Relaxed structures from a DFT study of these cases:
- an O vacancy with added NH near the interface of amorphous Al2O3 on amorphous InGaZn4O7
- an O vacancy near the interface of amorphous Al2O3 on amorphous InGaZn4O7

They can include metastable forms and reference structures, such as a clean host or a free molecule. Learned potentials proposed many of the starting structures, and made any amorphous part.

A periodic cell (Al52Ga11HIn11NO154Zn44), relaxed in HSE06:
274
Lattice="11 0 0 0 11 0 0 0 25.5228" pbc="T T T"
Al 3.63 1.349 0.03
Zn 3.588 4.403 0.044
Zn 0.564 1.343 0.2
O 5.538 3.902 0.157
O 8.564 7.755 0.153
Al 10.696 4.589 0.335
Zn 2.228 6.999 0.383
Zn 10.515 7.908 0.429
Zn 5.092 8.629 0.362
Ga 6.648 0.492 0.497
O 7.003 9.722 0.558
In 7.571 5.812 0.658
O 3.206 8.853 0.761
Zn 8.62 2.277 1.418
O 2.995 5.62 1.414
O 6.005 7.194 1.403
O 3.975 1.847 1.687
O 10.433 1.543 1.822
O 7.771 3.967 2.046
O 6.879 1.347 2.097
O 10.872 4.479 2.113
O 0.876 7.603 2.077
In 7.745 8.441 2.096
In 5.723 3.184 2.269
Zn 4.465 6.514 2.379
O 8.638 6.569 2.517
Zn 1.367 5.697 2.567
Zn 2.375 8.915 2.611
Zn 10.74 10.882 2.805
O 9.536 9.348 2.926
Ga 3.062 0.957 3.048
O 1.691 10.693 2.988
Zn 0.329 2.785 3.148
O 4.845 4.852 3.298
Zn 10.493 7.692 3.524
In 8.925 4.817 3.624
O 3.795 7.914 3.606
O 6.955 9.573 3.616
O 2.178 2.45 3.768
O 4.403 0.011 3.85
Zn 6.312 0.64 3.858
O 5.598 2.525 4.345
O 1.946 5.474 4.441
Zn 5.294 8.926 4.439
Ga 8.633 9.993 4.573
O 10.186 3.38 4.665
In 3.396 3.86 4.657
O 10.266 0.143 4.773
Zn 5.741 5.683 4.821
O 0.9 8.372 4.848
O 9.947 6.294 4.982
Zn 2.593 7.331 5.059
O 7.575 5.013 5.272
Zn 0.96 10.296 5.297
O 7.679 0.403 5.355
O 6.31 7.343 5.542
Zn 4.263 0.433 5.743
In 0.358 4.823 5.712
O 8.895 8.601 5.75
Zn 9.407 1.531 5.924
Ga 8.085 6.848 5.896
O 4.65 4.598 6.071
O 2.411 0.207 6.213
In 6.447 3.201 6.176
O 5.127 9.726 6.199
O 1.77 3.552 6.608
In 10.704 7.915 6.573
O 3.219 7.781 6.82
Zn 6.651 10.787 6.92
O 5.383 1.44 7.021
Zn 1.502 1.642 7.026
O 8.188 2.45 7.142
Zn 5.282 8.1 7.221
O 0.507 6.154 7.386
O 0.675 9.505 7.411
Zn 2.728 9.594 7.495
O 10.682 1.452 7.586
O 8.694 6.896 7.719
Zn 4.676 5.068 7.982
O 6.257 4.022 8.19
Zn 2.314 6.781 8.181
Zn 9.701 2.853 8.543
Ga 1.954 3.836 8.475
O 5.582 6.742 8.538
O 6.789 9.661 8.476
Zn 4.241 1.2 8.575
Zn 10.99 10.819 8.642
O 2.539 2.113 8.847
Zn 6.996 2.342 8.796
Zn 7.288 5.619 8.832
O 3.051 5.159 8.922
Zn 10.224 5.711 8.929
O 3.833 10.321 8.94
In 8.312 8.481 9.164
O 0.371 3.992 9.381
O 8.769 4.462 9.35
O 2.254 7.845 9.748
O 9.492 10.103 9.733
O 5.687 1.39 9.941
O 8.565 2.026 10.081
Zn 5.712 10.214 10.088
O 10.412 7.128 10.242
O 1.158 10.958 10.232
O 7.495 7.072 10.443
Zn 5.441 7.152 10.419
In 2.845 9.622 10.696
Ga 8.564 0.366 10.851
In 2.129 1.685 10.927
Ga 1.077 7.277 10.996
Ga 8.421 3.665 11.101
O 4.743 8.802 11.216
Zn 0.402 4.412 11.336
Ga 5.396 2.466 11.392
O 3.684 3.116 11.409
O 6.607 3.878 11.397
Zn 10.8 9.972 11.395
O 7.154 10.413 11.413
Zn 8.976 6.945 11.721
O 9.588 4.925 11.846
O 3.402 0.301 11.899
O 1.207 8.792 12.048
O 0.72 2.663 12.113
O 1.61 5.832 12.07
O 4.959 6.133 12.084
O 9.801 0.405 12.203
Zn 3.455 4.886 12.163
O 9.407 8.632 12.667
Zn 6.524 5.283 12.811
O 8.476 2.595 12.877
Zn 4.778 7.917 12.97
Zn 7.775 9.595 13.037
Ga 10.225 1.978 13.124
O 5.598 1.654 13.164
Al 4.094 0.533 13.47
O 8.019 6.244 13.649
Zn 0.033 8.593 13.682
Zn 9.666 5.271 13.789
Al 1.923 6.09 14.012
O 3.086 7.481 13.991
Ga 7.147 2.382 14.105
Zn 1.667 2.734 14.073
N 2.797 4.438 14.119
O 6.373 8.35 14.133
Zn 4.348 3.2 14.236
O 0.193 6.696 14.281
O 0.29 1.274 14.399
O 10.48 3.714 14.411
O 6.267 4.046 14.39
O 4.252 9.96 14.362
O 3.239 1.591 14.493
O 7.234 10.673 14.618
O 1.265 9.62 14.853
Al 7.583 7.319 14.997
Al 2.877 8.922 14.983
H 4.21 6.353 15.187
Al 5.826 9.785 15.269
Al 0.408 0.022 15.542
O 7.827 1.902 15.787
O 9.039 7.809 15.911
O 9.741 10.431 15.941
Al 8.155 0.197 15.992
O 4.335 5.782 15.962
O 1.822 6.042 16.019
Al 10.754 3.754 16.109
Al 2.862 4.462 16.094
Al 6.017 4.717 16.084
Al 0.173 6.733 16.089
O 6.734 6.384 16.205
O 1.481 3.265 16.276
O 4.687 3.351 16.274
O 5.362 0.182 16.574
O 10.152 5.408 16.634
O 3.186 8.392 16.635
O 6.393 8.914 16.712
O 7.479 4.172 17.021
Al 9.739 8.992 16.982
O 0.917 0.536 17.066
Al 4.873 1.803 17.135
O 0.335 8.214 17.09
O 9.871 2.874 17.283
Al 1.636 1.995 17.527
Al 3.446 6.529 17.464
Al 7.995 2.522 17.551
Al 8.646 5.342 17.619
O 7.766 0.026 17.736
Al 6.425 7.452 17.79
O 3.309 1.544 17.939
O 3.077 4.769 17.88
Al 1.906 8.681 17.865
Al 6.104 10.256 17.995
O 6.209 2.344 18.229
O 5.014 6.535 18.404
O 7.787 6.579 18.552
O 2.385 7.22 18.663
O 9.496 9.452 18.679
O 1.132 2.948 18.924
O 2.233 10.059 18.858
O 8.809 1.91 19.122
Al 10.232 3.068 19.131
O 5.966 8.809 19.071
O 9.219 4.585 19.164
O 5.108 0.143 19.336
Al 8.958 0.151 19.261
Al 3.349 0.363 19.266
Al 2.528 4.2 19.453
Al 5.762 3.108 19.736
O 3.96 3.132 20.077
O 6.467 4.707 20.058
O 1.159 5.286 20.077
Al 5.2 5.94 20.071
Al 10.011 8.531 20.077
Al 8.185 5.638 20.176
O 0.736 8.43 20.164
O 10.686 0.259 20.268
Al 2.029 6.964 20.365
Al 1.194 10.162 20.441
O 9.308 7.034 20.461
O 3.58 5.591 20.623
Al 5.046 8.652 20.576
O 7.761 10.808 20.56
O 2.457 0.441 20.8
Al 6.117 0.361 20.892
O 10.577 3.012 20.951
O 3.319 8.338 20.984
O 5.894 2.083 21.157
O 5.865 7.163 21.178
Al 0.613 4.341 21.431
Al 10.765 1.417 21.689
O 9.537 9.206 21.656
O 5.3 9.992 21.66
Al 4.227 2.656 21.842
O 2.238 3.743 22.045
O 8.4 5.559 22.029
O 1.85 6.634 22.144
Al 9.039 7.308 22.194
Al 8.413 10.491 22.233
O 0.948 10.104 22.367
O 9.244 1.131 22.525
Al 3.304 5.338 22.511
Al 2.359 0.336 22.598
O 3.966 1.162 22.77
O 4.732 4.096 22.805
Al 2.996 8.07 22.756
O 1.08 1.633 22.944
O 6.841 0.334 22.969
O 10.812 4.805 22.955
O 7.638 7.95 22.992
Al 5.988 7.221 23.078
O 4.228 6.827 23.152
Al 8.977 4.586 23.341
O 10.454 7.496 23.259
O 7.573 3.387 23.387
Al 10.622 9.315 23.374
Al 5.07 10.566 23.384
Al 7.904 1.667 23.542
O 3.265 9.848 23.474
Al 0.835 6.356 23.657
Al 1.665 3.275 23.785
O 8.966 9.951 23.896
Al 6.057 4.223 23.992
O 2.29 5.092 24.078
O 5.758 8.867 24.076
O 6.555 5.883 24.195
O 1.95 7.87 24.212
Al 7.704 8.888 24.549
O 3.04 2.749 24.765
Al 2.124 9.576 24.994
O 5.055 0.41 25.068
O 0.411 3.171 25.103
O 9.088 4.743 25.115
O 0.305 9.534 25.076
O 8.011 1.471 25.259
O 0.349 6.155 25.412
O 2.18 0.332 25.454

A periodic cell (Al52Ga11In11O155Zn44), relaxed in r2SCAN:
273
Lattice="11 0 0 0 11 0 0 0 25.5228" pbc="T T T"
Zn 3.504 4.376 0.077
O 8.52 7.747 0.139
Zn 0.521 1.343 0.226
O 5.471 3.92 0.171
Al 10.631 4.575 0.349
Zn 2.155 7.001 0.438
Zn 5.044 8.634 0.368
Ga 6.593 0.481 0.512
Zn 10.452 7.897 0.508
O 6.95 9.707 0.557
In 7.504 5.791 0.699
O 3.161 8.867 0.771
Zn 8.571 2.278 1.439
O 2.944 5.6 1.431
O 5.947 7.198 1.395
O 3.902 1.87 1.647
O 10.382 1.533 1.81
O 6.824 1.338 2.111
O 7.709 3.946 2.057
O 10.822 4.455 2.13
O 0.859 7.588 2.087
In 7.706 8.43 2.125
In 5.66 3.179 2.3
Zn 4.432 6.494 2.394
O 8.595 6.545 2.509
Zn 1.331 5.652 2.624
Zn 2.369 8.887 2.649
Zn 10.662 10.873 2.772
Ga 3.039 0.96 3.028
O 9.527 9.304 2.965
O 1.65 10.679 2.975
Zn 0.308 2.753 3.175
O 4.841 4.864 3.34
In 8.921 4.789 3.623
Zn 10.526 7.68 3.569
O 3.784 7.896 3.626
O 6.953 9.567 3.674
O 2.142 2.413 3.804
O 4.388 10.962 3.775
Zn 6.32 0.598 3.853
O 5.46 2.474 4.399
Zn 5.242 8.958 4.445
O 1.928 5.457 4.478
Ga 8.66 9.983 4.642
O 10.167 3.327 4.704
In 3.404 3.833 4.728
O 10.295 0.132 4.778
Zn 5.75 5.755 4.829
O 0.98 8.407 4.852
O 9.94 6.335 4.998
Zn 2.633 7.258 5.114
Zn 1.105 10.37 5.051
O 7.565 4.995 5.271
O 7.683 0.432 5.353
Zn 4.307 0.59 5.641
O 6.387 7.392 5.569
In 0.341 4.803 5.786
Zn 9.446 1.598 5.867
Ga 8.166 6.837 5.907
O 8.939 8.662 5.919
O 4.694 4.662 6.113
O 2.454 0.225 6.151
In 6.47 3.246 6.184
O 4.999 9.769 6.211
In 10.833 7.993 6.61
O 1.898 3.574 6.652
Zn 1.54 1.667 6.94
O 3.334 7.66 6.865
Zn 6.626 10.801 6.88
O 5.42 1.462 7.024
O 8.235 2.467 7.158
Zn 5.384 8.117 7.222
Zn 2.956 9.598 7.334
O 0.612 6.179 7.456
O 10.747 1.464 7.564
O 8.724 6.767 7.741
O 0.956 9.334 7.668
Zn 4.734 5.16 7.975
O 6.28 4.026 8.259
Zn 2.346 6.848 8.288
O 6.733 9.617 8.399
Zn 4.27 1.18 8.539
Zn 9.758 2.864 8.516
Ga 2.032 3.832 8.509
Zn 0.124 10.816 8.532
O 5.659 6.776 8.586
Zn 7.055 2.321 8.767
O 2.637 2.129 8.927
Zn 7.355 5.578 8.852
Zn 10.321 5.702 8.938
O 3.9 10.296 8.95
In 8.301 8.444 9.003
O 3.174 5.106 9.142
O 8.875 4.449 9.406
O 0.481 3.961 9.472
O 9.528 10.057 9.578
O 5.725 1.399 9.906
O 2.569 7.574 10.029
Zn 5.693 10.213 10.041
O 8.649 1.997 10.107
O 1.183 10.938 10.207
O 10.593 7.033 10.341
O 7.602 7.07 10.441
Zn 5.598 7.318 10.436
Ga 8.587 0.272 10.709
In 2.874 9.595 10.674
In 2.135 1.675 10.925
Ga 8.53 3.646 11.118
Zn 3.554 5.199 11.111
Zn 10.799 9.79 11.134
Ga 1.212 7.17 11.171
O 4.788 8.851 11.321
O 7.164 10.373 11.31
Ga 5.495 2.458 11.352
O 6.722 3.848 11.426
Zn 0.475 4.365 11.403
O 3.828 3.273 11.656
Zn 9.081 6.904 11.691
O 3.42 0.333 11.864
O 9.677 4.889 11.944
O 5.025 6.121 11.986
O 1.212 8.809 12.014
O 9.804 0.183 12.114
O 0.729 2.576 12.195
O 1.782 5.674 12.212
O 9.323 8.572 12.67
Zn 6.593 5.306 12.76
Zn 7.67 9.517 12.94
Ga 10.219 1.706 12.953
O 8.611 2.621 13.004
Zn 4.612 7.779 12.987
O 5.692 1.541 13.072
Al 4.117 0.609 13.428
Zn 4.264 3.456 13.641
Zn 10.98 8.803 13.589
O 8.067 6.103 13.775
Zn 9.826 5.272 13.852
O 2.899 7.547 13.945
Ga 7.134 2.304 14.057
Al 1.811 6.056 14.127
O 6.317 8.301 14.067
O 3.271 1.898 14.232
Zn 1.521 2.672 14.197
O 6.168 3.95 14.281
O 0.186 6.97 14.263
O 0.52 4.45 14.421
O 4.177 10.053 14.367
O 3.367 4.995 14.518
O 0.003 1.466 14.558
O 7.175 10.649 14.572
O 1.211 9.83 14.76
Al 2.772 8.994 14.915
Al 7.508 7.278 14.983
Al 5.768 9.724 15.191
Al 0.298 0.105 15.579
O 7.819 1.889 15.811
O 3.979 5.236 15.857
O 8.978 7.841 15.934
O 9.656 10.474 15.94
Al 8.055 0.173 15.969
Al 6.078 4.569 15.964
Al 10.892 7.017 16.007
O 6.493 6.307 16.082
O 1.899 3.203 16.2
Al 0.503 4.439 16.242
O 1.523 6.03 16.224
O 5.064 3.093 16.479
O 10.033 5.569 16.519
O 3.046 8.378 16.546
O 5.351 0.076 16.565
O 6.368 8.814 16.635
Al 3.445 3.62 16.822
O 7.579 4.152 16.908
Al 9.623 9.081 17.011
O 0.878 0.57 17.093
O 0.253 8.394 17.071
O 10.767 3.269 17.347
Al 3.087 6.332 17.341
Al 5.044 1.558 17.438
Al 7.878 2.518 17.518
Al 1.278 2.154 17.551
Al 8.641 5.374 17.578
Al 6.228 7.333 17.664
O 7.682 10.955 17.724
Al 1.872 8.721 17.838
O 3.308 1.739 17.867
Al 6.062 10.111 17.934
O 3.011 4.639 18.145
O 4.822 6.404 18.228
O 6.365 2.31 18.451
O 7.648 6.559 18.454
O 2.278 7.216 18.63
O 9.097 1.913 18.68
O 9.434 9.494 18.699
O 2.201 10.108 18.837
O 5.736 8.741 18.994
Al 10.36 3.214 19.116
O 9.135 4.585 19.111
Al 8.992 0.203 19.207
O 5.037 0.264 19.183
Al 3.204 0.518 19.226
O 1.276 2.772 19.227
Al 2.489 4.1 19.787
Al 5.79 3.14 19.871
O 6.394 4.765 20.044
Al 5.066 5.957 19.966
O 1.002 5.296 20.052
Al 8.091 5.661 20.136
Al 9.944 8.553 20.07
O 4.002 3.044 20.197
O 0.665 8.455 20.15
O 10.647 0.298 20.272
Al 1.894 6.975 20.338
O 9.206 7.057 20.394
Al 1.157 10.176 20.451
O 7.761 10.941 20.497
O 3.498 5.554 20.633
Al 4.908 8.644 20.557
O 2.435 0.428 20.823
Al 6.084 0.37 20.791
O 10.414 3.083 20.951
O 3.203 8.333 20.972
O 5.752 7.161 21.108
O 5.965 2.068 21.245
Al 0.439 4.431 21.458
O 9.446 9.22 21.621
O 5.249 10.026 21.561
Al 10.704 1.479 21.674
Al 4.32 2.584 21.936
O 2.097 3.822 21.945
O 8.341 5.564 21.984
O 1.754 6.635 22.131
Al 8.971 7.323 22.16
Al 8.371 10.523 22.221
O 0.889 10.098 22.379
O 9.192 1.161 22.525
Al 3.228 5.338 22.515
Al 2.304 0.325 22.623
O 3.947 1.113 22.794
O 4.668 4.088 22.819
Al 2.909 8.06 22.757
O 1.043 1.666 22.894
O 6.81 0.29 22.979
O 10.695 4.842 22.995
O 7.566 7.958 22.953
O 4.159 6.821 23.123
Al 5.921 7.215 23.054
O 10.39 7.51 23.225
O 7.482 3.389 23.384
Al 8.858 4.618 23.36
Al 10.571 9.317 23.412
Al 5.041 10.54 23.364
O 3.22 9.816 23.451
Al 7.84 1.668 23.555
Al 0.758 6.368 23.681
Al 1.602 3.28 23.761
O 8.923 9.951 23.884
Al 5.986 4.236 24.023
O 2.212 5.074 24.055
O 5.692 8.86 24.051
O 6.52 5.887 24.156
O 1.894 7.845 24.233
Al 7.658 8.881 24.541
O 3.018 2.751 24.689
Al 2.076 9.561 25.006
O 5.011 0.393 25.058
O 0.373 3.168 25.097
O 9.014 4.723 25.132
O 0.255 9.514 25.106
O 7.953 1.472 25.27
O 2.127 0.344 25.358
O 0.277 6.151 25.426
Al 3.587 1.351 25.514
